Relaxed crystal structures

LiMnFeO4 (Imma), relaxed in r2SCAN:
{"group": "Imma", "cell": {"a": 5.737, "b": 5.874, "c": 8.314}, "sites": [["Li", "4e", 0, 0.25, 0.6158], ["Mn", "4c", 0.25, 0.25, 0.25], ["Fe", "4a", 0, 0, 0], ["O", "8h", 0, 0.0332, 0.2451], ["O", "8i", 0.2335, 0.25, 0.0227]]}

LiCoSbO4 (Imma), relaxed in r2SCAN:
{"group": "Imma", "cell": {"a": 5.934, "b": 6.13, "c": 8.765}, "sites": [["Li", "4e", 0, 0.25, 0.6451], ["Co", "4c", 0.25, 0.25, 0.25], ["Sb", "4a", 0, 0, 0], ["O", "8h", 0, 0.0193, 0.2226], ["O", "8i", 0.227, 0.25, 0.0009]]}

LiNiMnO4 (Imma), relaxed in r2SCAN:
{"group": "Imma", "cell": {"a": 5.61, "b": 5.627, "c": 8.406}, "sites": [["Li", "4e", 0, 0.25, 0.6338], ["Ni", "4c", 0.25, 0.25, 0.25], ["Mn", "4a", 0, 0, 0], ["O", "8h", 0, 0.0276, 0.2272], ["O", "8i", 0.2241, 0.25, 0.0008]]}

LiZnAsO4 (Imma), relaxed in r2SCAN:
{"group": "Imma", "cell": {"a": 5.929, "b": 5.712, "c": 8.503}, "sites": [["Li", "4e", 0, 0.25, 0.6492], ["Zn", "4c", 0.25, 0.25, 0.25], ["As", "4a", 0, 0, 0], ["O", "8h", 0, 0.0087, 0.2093], ["O", "8i", 0.2146, 0.25, -0.0014]]}
